Relaxed surfaces of Na2Sn2S3 (Cm)

Miller indices refer to the conventional cell with roughly a = 6.9 Å, b = 11.8 Å, c = 9.0 Å, beta = 102.7°. A slab's termination, or an adsorbate's site, needn't be the most stable one. Unless it was free, the lattice is the bulk crystal's, which may come from another functional.

A (001) slab (8 Na, 12 S and 8 Sn atoms), relaxed in r2SCAN+rVV10 with the first 11 atoms held:
28
Lattice="6.8135 0 0 -3.3391 5.9392 0 0 0 29.8735" pbc="T T F"
S 1.042 1.78 12.226
S 4.395 0.114 12.362
S -2.054 3.887 12.362
Na 2.272 3.883 13.527
Sn 5.71 1.919 13.709
Sn -1.125 5.918 13.709
Sn 3.425 2.118 16.165
Sn 0.168 4.023 16.165
S 4.419 0.156 17.393
S -2.029 3.928 17.393
S 1.353 2.312 17.654
Sn 4.492 3.841 7.324
Sn 1.146 5.798 7.324
S 5.407 1.855 8.692
S -1.033 5.622 8.692
S 2.368 4.048 8.789
Na 0.026 0.045 10.244
Na 3.214 1.827 10.252
Na 0.017 3.697 10.252
Na 2.222 0.069 19.002
Na -1.028 1.97 19.002
Na 2.527 4.319 19.023
S 0.022 0.038 21.088
S 3.901 2.285 21.131
S 0.08 4.52 21.131
Na 1.323 2.262 21.888
Sn 4.71 0.295 22.526
Sn -2.051 4.25 22.526

A (011) slab (12 Na, 18 S and 12 Sn atoms), relaxed in r2SCAN+rVV10 with the first 14 atoms held:
42
Lattice="6.8809 0 0 -1.9881 14.6627 0 0 0 24.6217" pbc="T T F"
Sn 2.105 1.393 10.921
S 1.226 3.796 10.99
Na -0.184 6.234 11.083
Na 4.499 11.277 11.191
S -1.123 8.86 11.537
S 4.354 1.918 12.061
Na 3.444 4.715 12.225
Sn 3.557 14.365 12.18
S 2.318 7.584 12.487
Sn 1.099 9.843 12.484
S 0.914 0.644 13.01
Na -0.184 3.186 13.352
S 5.503 5.782 13.658
Sn 4.54 8.209 13.7
Sn 5.527 6.293 7.29
S 4.652 8.57 7.515
Na 3.615 11.004 7.631
S 2.356 13.474 8.115
Sn 2.082 4.488 8.569
S 0.894 6.717 8.619
Na -0.09 9.342 8.851
S -1.101 12.338 9.014
Sn 4.389 14.393 9.182
S 4.327 5.29 9.525
Na 5.702 2.979 9.795
Na 3.27 7.868 9.766
S 2.005 10.538 10.244
Sn 1.088 12.998 10.228
Sn 3.569 11.309 14.406
S 2.653 13.709 14.373
Na 3.337 1.599 14.817
Na 1.04 6.51 14.752
S 2.355 4.174 14.917
Sn 0.22 9.849 15.44
S -1.134 11.89 15.569
Na 6.834 0.155 15.706
S 5.759 2.773 15.879
Sn 4.531 4.968 16.003
S 2.3 10.744 16.462
Na 1.024 13.249 16.805
S 2.006 1.02 17.125
Sn 1.11 3.29 17.185

A (021) slab (12 Na, 18 S and 12 Sn atoms), relaxed in r2SCAN+rVV10 with the first 14 atoms held:
42
Lattice="6.8809 0 0 1.4524 10.5467 0 0 0 28.7087" pbc="T T F"
S 5.758 6.955 12.292
Na 6.697 4.327 12.739
Sn 7.98 8.198 12.858
S 1.226 1.998 13.462
S 2.318 6.068 13.612
Sn 3.557 10.256 14.198
Na 3.444 3.276 14.321
Sn 4.54 7.062 14.549
S 4.354 0.584 15.098
S 5.503 4.759 15.317
Na 6.697 2.209 15.893
Sn 6.998 9.081 15.947
Na 1.058 5.839 16.043
S 2.366 10.245 16.417
S 2.36 10.268 7.577
Na 3.613 7.794 7.975
Sn 2.964 0.949 8.232
S 4.676 5.367 8.557
S 5.784 9.449 8.844
Sn 5.518 3.177 9.216
Na 6.796 6.665 9.492
Sn 7.978 10.503 9.735
S 0.913 4.043 10.264
S 2.04 8.097 10.513
Na 3.311 5.524 10.929
Sn 2.128 2.036 11.025
Na 4.485 9.151 11.201
S 4.355 3.005 11.619
S 2.357 3.69 17.161
Na 3.245 1.042 17.641
Sn 4.589 4.783 17.691
S 6.193 9.344 18.433
S 5.777 2.703 18.508
Sn 6.991 7.011 19.03
Na 1.645 10.515 19.051
Sn 1.157 3.656 19.497
S 2.316 7.827 20.063
S 2.076 1.451 20.282
Sn 3.696 5.841 20.436
Na 4.509 9.386 20.586
Na 4.378 2.647 20.848
S 5.761 6.951 21.219
